Relaxed structures from a DFT study of Zr at the Σ3 (110) twist grain boundary in bcc Mo

They can include metastable forms and reference structures, such as a clean host or a free molecule. Learned potentials proposed many of the starting structures, and made any amorphous part.

A periodic cell (Mo155Zr), relaxed in r2SCAN with the first 24 atoms held:
156
Lattice="7.7178 5.4573 0 -7.7178 5.4573 0 -1.2939 -1.0299 29.1011" pbc="T T T"
Mo -3.859 4.106 0.008
Mo 3.859 4.106 0.008
Mo -3.859 6.834 0.008
Mo 3.859 6.834 0.008
Mo -1.278 2.285 0.075
Mo 1.276 3.164 0.08
Mo -1.278 5.014 0.075
Mo 6.44 5.014 0.075
Mo -6.442 5.892 0.08
Mo 1.276 5.893 0.08
Mo -1.278 7.742 0.075
Mo 1.276 8.621 0.08
Mo -3.873 1.317 26.81
Mo 1.288 2.204 26.816
Mo -3.873 4.046 26.81
Mo 3.845 4.046 26.81
Mo -6.43 4.932 26.816
Mo 1.288 4.933 26.816
Mo -3.873 6.774 26.81
Mo 1.288 7.661 26.816
Mo -1.293 0.379 26.88
Mo -1.293 3.108 26.88
Mo -1.293 5.836 26.88
Mo -1.293 8.565 26.88
Mo 0.001 1.367 2.283
Mo 2.575 2.281 2.268
Mo -2.574 3.185 2.269
Mo 0 4.095 2.282
Mo -5.143 5.01 2.269
Mo 2.575 5.01 2.269
Mo -2.574 5.914 2.268
Mo 5.144 5.914 2.27
Mo 0 6.824 2.283
Mo 2.574 7.739 2.269
Mo -2.574 8.643 2.269
Mo 0 9.552 2.282
Mo -1.288 2.286 4.495
Mo 1.288 3.189 4.494
Mo -3.86 4.102 4.487
Mo 3.858 4.101 4.488
Mo -1.288 5.013 4.496
Mo 6.43 5.014 4.495
Mo -6.431 5.919 4.493
Mo 1.288 5.918 4.494
Mo -3.859 6.83 4.488
Mo 3.859 6.83 4.49
Mo -1.288 7.743 4.494
Mo 1.288 8.646 4.494
Mo -0.001 1.377 6.719
Mo 2.574 2.287 6.721
Mo -2.575 3.196 6.721
Mo -0.001 4.108 6.719
Mo -5.142 5.014 6.721
Mo 2.574 5.015 6.723
Mo -2.576 5.926 6.718
Mo 5.14 5.925 6.717
Mo -0.001 6.835 6.72
Mo 2.575 7.743 6.721
Mo -2.575 8.656 6.719
Mo -0.001 9.564 6.719
Mo -1.293 2.297 8.943
Mo 1.285 3.197 8.949
Mo 3.858 4.113 8.95
Mo -1.287 5.024 8.95
Mo 6.43 5.026 8.948
Mo -6.433 5.927 8.943
Mo 1.287 5.927 8.947
Mo -3.859 6.842 8.948
Mo -1.288 7.751 8.942
Mo 1.286 8.655 8.945
Mo -3.862 4.111 8.951
Mo 3.856 6.839 8.954
Mo -0.002 1.388 11.164
Mo 2.577 2.308 11.161
Mo -2.576 3.204 11.178
Mo 0 4.118 11.164
Mo -5.143 5.022 11.158
Mo 2.568 5.026 11.18
Mo -2.571 5.934 11.159
Mo 5.137 5.93 11.175
Mo 0.004 6.852 11.165
Mo 2.567 7.754 11.177
Mo -2.574 8.664 11.167
Mo -0.007 9.566 11.152
Mo -6.492 5.947 13.293
Mo -1.295 2.335 13.373
Mo 1.278 3.189 13.39
Mo -3.852 4.098 13.416
Mo 3.857 4.096 13.439
Mo 6.425 5.048 13.367
Mo -1.268 5.057 13.36
Mo 1.281 5.928 13.388
Mo -3.825 6.839 13.387
Mo 3.857 6.824 13.435
Mo -1.267 7.781 13.364
Mo 1.283 8.679 13.391
Mo -0.086 1.329 15.683
Mo -2.589 2.184 15.746
Mo -0.019 4.042 15.685
Mo -2.544 4.894 15.739
Mo 5.125 4.923 15.743
Zr -5.175 5.764 15.692
Mo -0.018 6.761 15.68
Mo -2.595 7.653 15.735
Mo -0.039 9.479 15.682
Mo -5.15 2.989 15.761
Mo 2.573 3.131 15.764
Mo 2.571 5.799 15.762
Mo 1.268 2.2 17.946
Mo -1.3 8.555 17.948
Mo -1.3 0.371 17.954
Mo -1.296 3.096 17.968
Mo -3.867 4.002 17.961
Mo 3.848 4.011 17.962
Mo -6.466 4.909 17.986
Mo 1.264 4.932 17.962
Mo -1.296 5.826 17.951
Mo -3.852 6.746 17.993
Mo 3.854 6.723 17.974
Mo 1.268 7.643 17.955
Mo -0.014 1.292 20.176
Mo -2.58 2.198 20.178
Mo -5.152 3.096 20.177
Mo 2.557 3.106 20.178
Mo -0.013 4.016 20.17
Mo -2.577 4.92 20.183
Mo 5.141 4.923 20.177
Mo -5.157 5.831 20.177
Mo 2.561 5.829 20.175
Mo -0.015 6.747 20.169
Mo -2.583 7.653 20.165
Mo -0.011 9.473 20.16
Mo -1.294 0.379 22.405
Mo -3.867 1.292 22.404
Mo 1.274 2.198 22.402
Mo -1.295 3.108 22.412
Mo -3.867 4.021 22.402
Mo 3.851 4.02 22.398
Mo -6.442 4.926 22.401
Mo 1.273 4.926 22.404
Mo -1.297 5.839 22.403
Mo -3.868 6.75 22.4
Mo 1.272 7.655 22.399
Mo -1.295 8.566 22.414
Mo -0.01 1.297 24.623
Mo -2.578 2.2 24.621
Mo -5.155 3.116 24.611
Mo 2.563 3.116 24.611
Mo -7.728 4.027 24.621
Mo -0.011 4.028 24.621
Mo -2.579 4.93 24.623
Mo 5.138 4.93 24.625
Mo -5.155 5.845 24.609
Mo 2.563 5.844 24.608
Mo -0.009 6.755 24.625
Mo -2.579 7.658 24.62

A periodic cell (Mo155Zr), relaxed in r2SCAN with the first 24 atoms held:
156
Lattice="7.7178 5.4573 0 -7.7178 5.4573 0 -1.2939 -1.0299 29.1011" pbc="T T T"
Mo -3.859 4.106 0.008
Mo 3.859 4.106 0.008
Mo -3.859 6.834 0.008
Mo 3.859 6.834 0.008
Mo -1.278 2.285 0.075
Mo 1.276 3.164 0.08
Mo -1.278 5.014 0.075
Mo 6.44 5.014 0.075
Mo -6.442 5.892 0.08
Mo 1.276 5.893 0.08
Mo -1.278 7.742 0.075
Mo 1.276 8.621 0.08
Mo -3.873 1.317 26.81
Mo 1.288 2.204 26.816
Mo -3.873 4.046 26.81
Mo 3.845 4.046 26.81
Mo -6.43 4.932 26.816
Mo 1.288 4.933 26.816
Mo -3.873 6.774 26.81
Mo 1.288 7.661 26.816
Mo -1.293 0.379 26.88
Mo -1.293 3.108 26.88
Mo -1.293 5.836 26.88
Mo -1.293 8.565 26.88
Mo -0.001 1.366 2.284
Mo 2.573 2.281 2.268
Mo -2.576 3.185 2.27
Mo -0.001 4.095 2.281
Mo -5.145 5.01 2.271
Mo 2.573 5.009 2.27
Mo -2.575 5.914 2.268
Mo 5.143 5.914 2.268
Mo -0.002 6.823 2.284
Mo 2.573 7.739 2.269
Mo -2.576 8.642 2.271
Mo -0.002 9.551 2.281
Mo -1.291 2.285 4.494
Mo 1.284 3.189 4.495
Mo -3.861 4.101 4.487
Mo 3.856 4.101 4.485
Mo -1.291 5.013 4.496
Mo 6.427 5.014 4.496
Mo -6.434 5.916 4.49
Mo 1.284 5.917 4.492
Mo -3.862 6.829 4.49
Mo 3.856 6.829 4.49
Mo -1.292 7.742 4.494
Mo 1.285 8.646 4.494
Mo -0.005 1.379 6.724
Mo 2.57 2.286 6.716
Mo -2.581 3.196 6.72
Mo -0.007 4.106 6.722
Mo -5.146 5.016 6.724
Mo 2.567 5.013 6.726
Mo -2.579 5.925 6.72
Mo 5.136 5.924 6.717
Mo -0.006 6.835 6.721
Mo 2.57 7.743 6.718
Mo -2.582 8.653 6.722
Mo -0.006 9.564 6.719
Mo -1.299 2.289 8.943
Mo -3.868 4.105 8.945
Mo -1.295 5.021 8.944
Mo 6.422 5.022 8.946
Mo -6.435 5.93 8.945
Mo 1.282 5.932 8.938
Mo -1.291 7.756 8.943
Mo 1.281 8.656 8.943
Mo 1.278 3.2 8.956
Mo 3.848 4.106 8.952
Mo -3.865 6.838 8.961
Mo 3.85 6.838 8.951
Mo 0.009 4.105 11.132
Mo -2.604 5.945 11.141
Mo -0.01 1.384 11.164
Mo 2.561 2.296 11.18
Mo -2.587 3.195 11.18
Mo -5.157 5.024 11.173
Mo 2.565 5.026 11.177
Mo 5.126 5.921 11.166
Mo -0.008 6.851 11.163
Mo 2.565 7.756 11.159
Mo -2.588 8.667 11.173
Mo -0.004 9.584 11.151
Mo -1.28 2.268 13.364
Mo 1.268 3.191 13.392
Mo -3.939 4.068 13.445
Mo 3.842 4.09 13.45
Zr -1.311 5.09 13.436
Mo 6.436 5.056 13.368
Mo -6.45 5.921 13.382
Mo 1.317 5.95 13.386
Mo -3.897 6.83 13.448
Mo 3.842 6.809 13.445
Mo -1.286 7.867 13.371
Mo 1.274 8.66 13.38
Mo -0.001 1.299 15.69
Mo -2.579 2.199 15.736
Mo 0.034 4.015 15.74
Mo 5.139 4.919 15.739
Mo 0.008 6.755 15.713
Mo -2.577 7.625 15.736
Mo -0.003 9.485 15.694
Mo -5.157 3.065 15.756
Mo 2.589 3.078 15.766
Mo -2.632 4.903 15.832
Mo -5.156 5.811 15.761
Mo 2.589 5.801 15.769
Mo -1.29 0.369 17.948
Mo 1.282 7.651 17.949
Mo 1.283 2.192 17.96
Mo -1.282 3.088 17.965
Mo -3.86 4.009 17.96
Mo 3.864 4.002 17.96
Mo -6.44 4.925 17.953
Mo 1.287 4.921 17.968
Mo -1.285 5.831 17.969
Mo -3.866 6.746 17.973
Mo 3.86 6.737 17.96
Mo -1.291 8.557 17.95
Mo -0.004 1.284 20.171
Mo -2.574 2.201 20.172
Mo -5.154 3.1 20.178
Mo 2.569 3.103 20.179
Mo -0.003 4.013 20.173
Mo -2.574 4.928 20.178
Mo 5.145 4.928 20.174
Mo -5.149 5.829 20.173
Mo 2.57 5.83 20.171
Mo -0.006 6.743 20.169
Mo -2.572 7.657 20.177
Mo -0.005 9.473 20.166
Mo -1.291 0.381 22.407
Mo -3.862 1.292 22.403
Mo 1.279 2.195 22.402
Mo -1.291 3.109 22.408
Mo -3.862 4.023 22.403
Mo 3.856 4.022 22.402
Mo -6.441 4.927 22.404
Mo 1.278 4.926 22.403
Mo -1.289 5.84 22.408
Mo -3.862 6.75 22.403
Mo 1.28 7.655 22.399
Mo -1.29 8.567 22.407
Mo -0.008 1.299 24.622
Mo -2.576 2.201 24.621
Mo -5.153 3.116 24.609
Mo 2.566 3.116 24.61
Mo -7.725 4.026 24.62
Mo -0.007 4.027 24.621
Mo -2.577 4.929 24.622
Mo 5.142 4.93 24.621
Mo -5.152 5.845 24.61
Mo 2.566 5.846 24.608
Mo -0.008 6.755 24.622
Mo -2.576 7.659 24.621

A periodic cell (Mo155Zr), relaxed in r2SCAN with the first 24 atoms held:
156
Lattice="7.7178 5.4573 0 -7.7178 5.4573 0 -1.2939 -1.0299 29.1011" pbc="T T T"
Mo -3.859 4.106 0.008
Mo 3.859 4.106 0.008
Mo -3.859 6.834 0.008
Mo 3.859 6.834 0.008
Mo -1.278 2.285 0.075
Mo 1.276 3.164 0.08
Mo -1.278 5.014 0.075
Mo 6.44 5.014 0.075
Mo -6.442 5.892 0.08
Mo 1.276 5.893 0.08
Mo -1.278 7.742 0.075
Mo 1.276 8.621 0.08
Mo -3.873 1.317 26.81
Mo 1.288 2.204 26.816
Mo -3.873 4.046 26.81
Mo 3.845 4.046 26.81
Mo -6.43 4.932 26.816
Mo 1.288 4.933 26.816
Mo -3.873 6.774 26.81
Mo 1.288 7.661 26.816
Mo -1.293 0.379 26.88
Mo -1.293 3.108 26.88
Mo -1.293 5.836 26.88
Mo -1.293 8.565 26.88
Mo 0.002 1.358 2.281
Mo 2.577 2.272 2.27
Mo -2.571 3.176 2.268
Mo 0.002 4.086 2.284
Mo -5.141 5.001 2.269
Mo 2.576 5.001 2.268
Mo -2.572 5.905 2.27
Mo 5.146 5.905 2.27
Mo 0.002 6.816 2.281
Mo 2.578 7.73 2.271
Mo -2.572 8.634 2.268
Mo 0.003 9.544 2.284
Mo -1.284 2.268 4.496
Mo 1.291 3.172 4.492
Mo -3.855 4.086 4.49
Mo 3.863 4.086 4.49
Mo -1.284 4.999 4.491
Mo 6.434 4.998 4.493
Mo -6.426 5.901 4.495
Mo 1.291 5.901 4.495
Mo -3.856 6.814 4.487
Mo 3.862 6.814 4.485
Mo -1.284 7.726 4.495
Mo 1.292 8.63 4.493
Mo 0.006 1.353 6.721
Mo 2.581 2.263 6.721
Mo -2.571 3.173 6.714
Mo 0.005 4.08 6.724
Mo -5.139 4.991 6.721
Mo 2.581 4.992 6.719
Mo -2.572 5.9 6.722
Mo 5.15 5.903 6.724
Mo 0.005 6.81 6.718
Mo 2.581 7.72 6.723
Mo -2.571 8.63 6.716
Mo 0.005 9.539 6.72
Mo 1.296 3.172 8.941
Mo -1.285 4.988 8.945
Mo 6.433 4.987 8.938
Mo -6.425 5.897 8.943
Mo 1.294 5.895 8.945
Mo -3.852 6.813 8.945
Mo -1.283 7.72 8.944
Mo 1.29 8.62 8.942
Mo -1.28 2.261 8.956
Mo -3.855 4.08 8.96
Mo 3.866 4.081 8.95
Mo 3.868 6.811 8.952
Mo -0.01 1.36 11.133
Mo -5.118 4.975 11.143
Mo 0.001 6.795 11.149
Mo 2.587 2.268 11.178
Mo -2.565 3.163 11.179
Mo 0.007 4.081 11.163
Mo 2.59 4.998 11.166
Mo -2.564 5.892 11.173
Mo 5.15 5.891 11.177
Mo 2.585 7.709 11.173
Mo -2.568 8.62 11.16
Mo 0.006 9.529 11.163
Mo -1.269 2.278 13.386
Mo 1.282 3.206 13.367
Mo 3.876 4.082 13.446
Mo -1.268 5.003 13.375
Mo 6.402 4.977 13.381
Zr -6.406 5.851 13.437
Mo 1.281 5.876 13.369
Mo -3.777 6.822 13.447
Mo -1.274 7.721 13.374
Mo 1.28 8.528 13.365
Mo -3.827 4.058 13.453
Mo 3.87 6.799 13.453
Mo -0.047 1.334 15.742
Mo -5.148 3.147 15.744
Mo 2.569 3.104 15.74
Mo -0.007 4.051 15.688
Mo 2.57 5.85 15.747
Mo -0.003 6.778 15.689
Mo -0.011 9.51 15.701
Mo -2.6 2.233 15.76
Mo -2.569 4.96 15.755
Mo 5.119 4.965 15.766
Mo -5.089 5.864 15.846
Mo -2.568 7.704 15.754
Mo 1.282 4.955 17.946
Mo 1.283 7.684 17.948
Mo -1.289 8.588 17.95
Mo -1.295 0.403 17.967
Mo 1.275 2.237 17.966
Mo -1.292 3.134 17.96
Mo -3.857 4.031 17.975
Mo 3.853 4.041 17.962
Mo -6.442 4.952 17.97
Mo -1.285 5.858 17.953
Mo -3.861 6.77 17.964
Mo 3.849 6.775 17.961
Mo -0.009 1.313 20.173
Mo -2.575 2.222 20.18
Mo -5.153 3.126 20.176
Mo 2.567 3.124 20.172
Mo -0.007 4.043 20.171
Mo -2.576 4.954 20.174
Mo 5.14 4.953 20.172
Mo -5.151 5.856 20.179
Mo 2.565 5.856 20.173
Mo -0.005 6.768 20.166
Mo -2.57 7.683 20.179
Mo -0.005 9.498 20.169
Mo -1.291 0.397 22.41
Mo -3.864 1.31 22.402
Mo 1.278 2.214 22.401
Mo -1.292 3.128 22.409
Mo -3.863 4.039 22.403
Mo 3.854 4.04 22.403
Mo -6.442 4.941 22.401
Mo 1.278 4.943 22.4
Mo -1.29 5.854 22.41
Mo -3.863 6.767 22.404
Mo 1.277 7.671 22.401
Mo -1.293 8.582 22.405
Mo -0.009 1.307 24.621
Mo -2.577 2.21 24.622
Mo -5.153 3.125 24.61
Mo 2.565 3.125 24.61
Mo -7.725 4.036 24.622
Mo -0.008 4.035 24.622
Mo -2.576 4.939 24.622
Mo 5.141 4.938 24.62
Mo -5.152 5.855 24.611
Mo 2.564 5.854 24.61
Mo -0.009 6.764 24.62
Mo -2.576 7.668 24.621

A periodic cell (Mo155Zr), relaxed in r2SCAN with the first 24 atoms held:
156
Lattice="7.7178 5.4573 0 -7.7178 5.4573 0 -1.2939 -1.0299 29.1011" pbc="T T T"
Mo -3.859 4.106 0.008
Mo 3.859 4.106 0.008
Mo -3.859 6.834 0.008
Mo 3.859 6.834 0.008
Mo -1.278 2.285 0.075
Mo 1.276 3.164 0.08
Mo -1.278 5.014 0.075
Mo 6.44 5.014 0.075
Mo -6.442 5.892 0.08
Mo 1.276 5.893 0.08
Mo -1.278 7.742 0.075
Mo 1.276 8.621 0.08
Mo -3.873 1.317 26.81
Mo 1.288 2.204 26.816
Mo -3.873 4.046 26.81
Mo 3.845 4.046 26.81
Mo -6.43 4.932 26.816
Mo 1.288 4.933 26.816
Mo -3.873 6.774 26.81
Mo 1.288 7.661 26.816
Mo -1.293 0.379 26.88
Mo -1.293 3.108 26.88
Mo -1.293 5.836 26.88
Mo -1.293 8.565 26.88
Mo 0 1.358 2.282
Mo 2.575 2.273 2.269
Mo -2.574 3.177 2.268
Mo -0.001 4.086 2.283
Mo -5.144 5.001 2.269
Mo 2.574 5.001 2.269
Mo -2.574 5.905 2.269
Mo 5.143 5.905 2.269
Mo 0 6.815 2.282
Mo 2.574 7.73 2.269
Mo -2.573 8.634 2.268
Mo 0 9.544 2.283
Mo -1.289 2.268 4.495
Mo 1.287 3.172 4.494
Mo -3.86 4.085 4.489
Mo 3.858 4.085 4.49
Mo -1.288 4.997 4.494
Mo 6.429 4.997 4.494
Mo -6.431 5.902 4.495
Mo 1.287 5.901 4.493
Mo -3.859 6.814 4.487
Mo 3.859 6.814 4.488
Mo -1.289 7.726 4.494
Mo 1.287 8.629 4.493
Mo -0.001 1.351 6.719
Mo 2.573 2.263 6.723
Mo -2.576 3.172 6.719
Mo -0.002 4.082 6.719
Mo -5.143 4.991 6.719
Mo 2.575 4.991 6.718
Mo -2.578 5.902 6.719
Mo 5.141 5.901 6.72
Mo -0.001 6.809 6.719
Mo 2.573 7.718 6.72
Mo -2.577 8.631 6.719
Mo -0.002 9.539 6.72
Mo -1.29 2.264 8.949
Mo 1.289 3.164 8.943
Mo -3.864 4.076 8.947
Mo -1.289 4.991 8.943
Mo 6.426 4.991 8.948
Mo -6.435 5.894 8.948
Mo 1.284 5.893 8.946
Mo 3.856 6.805 8.95
Mo -1.29 7.72 8.945
Mo 1.284 8.624 8.941
Mo 3.858 4.079 8.954
Mo -3.86 6.806 8.951
Mo -0.005 1.346 11.162
Mo 2.571 2.257 11.177
Mo -2.581 3.152 11.161
Mo -0.002 4.076 11.161
Mo -5.152 4.985 11.16
Mo 2.576 4.988 11.174
Mo -2.581 5.895 11.157
Mo 5.144 5.891 11.18
Mo 0.002 6.814 11.151
Mo 2.568 7.711 11.167
Mo -2.573 8.62 11.178
Mo -0.009 9.528 11.164
Mo -1.227 4.983 13.284
Mo -1.283 2.287 13.388
Mo 1.292 3.134 13.372
Mo -3.902 4.055 13.384
Mo 3.857 4.069 13.439
Mo 6.434 4.999 13.382
Mo -6.455 5.872 13.36
Mo 1.29 5.879 13.372
Mo -3.867 6.796 13.426
Mo 3.855 6.795 13.441
Mo -1.285 7.703 13.385
Mo 1.26 8.605 13.367
Mo 0.012 1.312 15.683
Mo -5.135 3.121 15.741
Mo 0.08 4.025 15.681
Zr -2.551 4.992 15.691
Mo -5.182 5.878 15.746
Mo 0.025 6.792 15.677
Mo 0.006 9.508 15.677
Mo -2.581 2.179 15.758
Mo 2.579 3.135 15.754
Mo 5.137 4.968 15.758
Mo 2.584 5.852 15.753
Mo -2.583 7.773 15.763
Mo -1.276 3.125 17.949
Mo 1.288 7.688 17.947
Mo -1.273 0.394 17.962
Mo 1.286 2.231 17.967
Mo -3.871 4.033 17.992
Mo 3.856 4.057 17.976
Mo -6.432 4.96 17.951
Mo 1.289 4.959 17.953
Mo -1.263 5.873 17.984
Mo -3.857 6.778 17.961
Mo 3.863 6.769 17.962
Mo -1.279 8.598 17.955
Mo 0.001 1.312 20.171
Mo -2.566 2.221 20.179
Mo -5.143 3.131 20.165
Mo 2.571 3.13 20.177
Mo 0.002 4.037 20.176
Mo -2.569 4.954 20.177
Mo 5.149 4.955 20.176
Mo -5.15 5.864 20.183
Mo 2.568 5.862 20.176
Mo -0.002 6.771 20.161
Mo -2.573 7.688 20.178
Mo 0.003 9.496 20.169
Mo -1.286 0.398 22.41
Mo -3.86 1.313 22.398
Mo 1.281 2.216 22.406
Mo -1.287 3.127 22.409
Mo -3.859 4.041 22.401
Mo 3.858 4.041 22.404
Mo -6.433 4.943 22.396
Mo 1.28 4.945 22.398
Mo -1.289 5.855 22.408
Mo -3.859 6.77 22.402
Mo 1.281 7.673 22.407
Mo -1.286 8.584 22.406
Mo -0.005 1.306 24.62
Mo -2.575 2.211 24.622
Mo -5.15 3.127 24.609
Mo 2.567 3.127 24.61
Mo -7.725 4.037 24.625
Mo -0.006 4.037 24.623
Mo -2.574 4.94 24.62
Mo 5.143 4.94 24.62
Mo -5.15 5.854 24.612
Mo 2.568 5.854 24.614
Mo -0.006 6.765 24.621
Mo -2.574 7.668 24.623

A periodic cell (Mo155Zr), relaxed in r2SCAN with the first 24 atoms held:
156
Lattice="7.7178 5.4573 0 -7.7178 5.4573 0 -1.2939 -1.0299 29.1011" pbc="T T T"
Mo -3.859 4.106 0.008
Mo 3.859 4.106 0.008
Mo -3.859 6.834 0.008
Mo 3.859 6.834 0.008
Mo -1.278 2.285 0.075
Mo 1.276 3.164 0.08
Mo -1.278 5.014 0.075
Mo 6.44 5.014 0.075
Mo -6.442 5.892 0.08
Mo 1.276 5.893 0.08
Mo -1.278 7.742 0.075
Mo 1.276 8.621 0.08
Mo -3.873 1.317 26.81
Mo 1.288 2.204 26.816
Mo -3.873 4.046 26.81
Mo 3.845 4.046 26.81
Mo -6.43 4.932 26.816
Mo 1.288 4.933 26.816
Mo -3.873 6.774 26.81
Mo 1.288 7.661 26.816
Mo -1.293 0.379 26.88
Mo -1.293 3.108 26.88
Mo -1.293 5.836 26.88
Mo -1.293 8.565 26.88
Mo 0 1.363 2.284
Mo 2.574 2.277 2.268
Mo -2.574 3.181 2.271
Mo 0 4.091 2.282
Mo -5.143 5.006 2.271
Mo 2.574 5.006 2.271
Mo -2.574 5.909 2.269
Mo 5.143 5.909 2.268
Mo 0 6.819 2.284
Mo 2.575 7.735 2.268
Mo -2.574 8.638 2.271
Mo 0 9.548 2.283
Mo -1.289 2.277 4.492
Mo 1.287 3.181 4.495
Mo -3.859 4.094 4.488
Mo 3.858 4.093 4.488
Mo -1.289 5.006 4.496
Mo 6.43 5.007 4.495
Mo -6.431 5.91 4.493
Mo 1.288 5.91 4.492
Mo -3.86 6.822 4.491
Mo 3.858 6.822 4.491
Mo -1.289 7.734 4.494
Mo 1.287 8.637 4.495
Mo -0.001 1.368 6.724
Mo 2.575 2.274 6.722
Mo -2.577 3.187 6.723
Mo -0.002 4.094 6.716
Mo -5.144 5.002 6.721
Mo 2.573 5.002 6.725
Mo -2.578 5.915 6.72
Mo 5.141 5.915 6.719
Mo -0.003 6.821 6.723
Mo 2.574 7.731 6.72
Mo -2.577 8.644 6.72
Mo -0.002 9.552 6.717
Mo -1.289 2.282 8.948
Mo -3.866 4.09 8.949
Mo 3.86 4.1 8.949
Mo 6.428 5.01 8.945
Mo -6.436 5.907 8.94
Mo 1.284 5.909 8.947
Mo -3.862 6.825 8.947
Mo -1.288 7.742 8.941
Mo 1.283 8.639 8.944
Mo 1.286 3.183 8.956
Mo -1.292 5.009 8.957
Mo 3.856 6.824 8.952
Mo 2.551 2.29 11.142
Mo -2.558 5.901 11.141
Mo -0.004 9.555 11.148
Mo -0.007 1.369 11.163
Mo -2.579 3.177 11.178
Mo -0.003 4.097 11.168
Mo -5.154 5.002 11.172
Mo 2.573 5.014 11.178
Mo 5.146 5.92 11.17
Mo 0 6.827 11.163
Mo 2.565 7.729 11.171
Mo -2.572 8.646 11.174
Mo -1.275 2.3 13.381
Mo 1.27 3.186 13.385
Mo 3.853 4.147 13.446
Mo -1.272 5.018 13.38
Mo 6.445 5.041 13.379
Mo -6.492 5.879 13.378
Mo 1.272 5.902 13.386
Mo 3.856 6.809 13.447
Mo -1.23 7.78 13.376
Mo 1.268 8.619 13.383
Mo -3.859 4.013 13.451
Zr -3.863 6.805 13.471
Mo -0.011 1.317 15.691
Mo -0.006 4.041 15.695
Mo 5.133 4.946 15.748
Mo 0.002 6.764 15.692
Mo -0.003 9.499 15.691
Mo -2.582 2.205 15.755
Mo -5.143 3.095 15.755
Mo 2.569 3.113 15.774
Mo -2.581 4.927 15.764
Mo -5.163 5.816 15.796
Mo 2.572 5.834 15.763
Mo -2.561 7.685 15.795
Mo -6.437 4.941 17.945
Mo -1.291 8.571 17.945
Mo -1.288 0.385 17.954
Mo 1.275 2.218 17.961
Mo -1.288 3.112 17.958
Mo -3.858 4.019 17.969
Mo 3.851 4.031 17.97
Mo 1.278 4.943 17.958
Mo -1.285 5.836 17.96
Mo -3.862 6.753 17.973
Mo 3.856 6.753 17.965
Mo 1.278 7.669 17.954
Mo -0.006 1.297 20.166
Mo -2.574 2.21 20.177
Mo -5.152 3.116 20.172
Mo 2.566 3.116 20.176
Mo -0.006 4.028 20.172
Mo -2.575 4.939 20.177
Mo 5.144 4.939 20.172
Mo -5.151 5.844 20.175
Mo 2.566 5.845 20.176
Mo -0.007 6.759 20.166
Mo -2.575 7.669 20.175
Mo -0.006 9.485 20.174
Mo -1.292 0.39 22.41
Mo -3.863 1.302 22.401
Mo 1.277 2.205 22.402
Mo -1.291 3.117 22.407
Mo -3.864 4.03 22.402
Mo 3.855 4.031 22.402
Mo -6.441 4.934 22.4
Mo 1.277 4.935 22.401
Mo -1.292 5.847 22.409
Mo -3.863 6.759 22.401
Mo 1.278 7.662 22.403
Mo -1.291 8.575 22.406
Mo -0.008 1.302 24.62
Mo -2.577 2.206 24.622
Mo -5.153 3.121 24.609
Mo 2.565 3.121 24.609
Mo -7.726 4.031 24.621
Mo -0.008 4.031 24.621
Mo -2.576 4.934 24.621
Mo 5.141 4.934 24.62
Mo -5.153 5.849 24.611
Mo 2.565 5.849 24.611
Mo -0.008 6.76 24.62
Mo -2.577 7.663 24.622
